Relaxed crystal structures

Pr2Pd3Al5 (Ibam), relaxed in r2SCAN:
{"group": "Ibam", "cell": {"a": 10.484, "b": 12.699, "c": 5.835}, "sites": [["Pr", "8j", 0.225, 0.3611, 0], ["Pd", "4a", 0, 0, 0.25], ["Pd", "8j", 0.1013, 0.6388, 0], ["Al", "4b", 0.5, 0, 0.25], ["Al", "8g", 0, 0.2156, 0.25], ["Al", "8j", 0.1605, 0.0966, 0]]}

CePd2Al (Pnma), relaxed in r2SCAN:
{"group": "Pnma", "cell": {"a": 7.566, "b": 6.946, "c": 5.931}, "sites": [["Ce", "4c", 0.0352, 0.25, 0.1588], ["Pd", "8d", 0.1759, 0.0514, 0.5867], ["Al", "4c", 0.3806, 0.25, 0.8409]]}

CePdAl (P-62m), relaxed in r2SCAN:
{"group": "P-62m", "cell": {"a": 7.194, "c": 4.233}, "sites": [["Ce", "3f", 0.4229, 0, 0], ["Pd", "1a", 0, 0, 0], ["Pd", "2d", "1/3", "2/3", 0.5], ["Al", "3g", 0.7737, 0, 0.5]]}

YPdAl (P-62m), relaxed in r2SCAN:
{"group": "P-62m", "cell": {"a": 7.082, "c": 4.112}, "sites": [["Y", "3f", 0.4155, 0, 0], ["Pd", "1a", 0, 0, 0], ["Pd", "2d", "1/3", "2/3", 0.5], ["Al", "3g", 0.7661, 0, 0.5]]}
